Relaxed crystal structures

CuTaO3 (C2/m), relaxed in HSEsol:
{"group": "C2/m", "cell": {"a": 9.48, "b": 8.488, "c": 6.8, "beta": 88.73}, "sites": [["Cu", "4g", 0, 0.1625, 0], ["Cu", "4i", 0.2222, 0, 0.2058], ["Ta", "4h", 0, 0.1999, 0.5], ["Ta", "4i", 0.2476, 0, 0.7247], ["O", "4i", 0.1297, 0, 0.4445], ["O", "4i", 0.3098, 0, 0.9711], ["O", "8j", 0.0912, 0.1625, 0.7552], ["O", "8j", 0.1331, 0.3383, 0.3936]]}
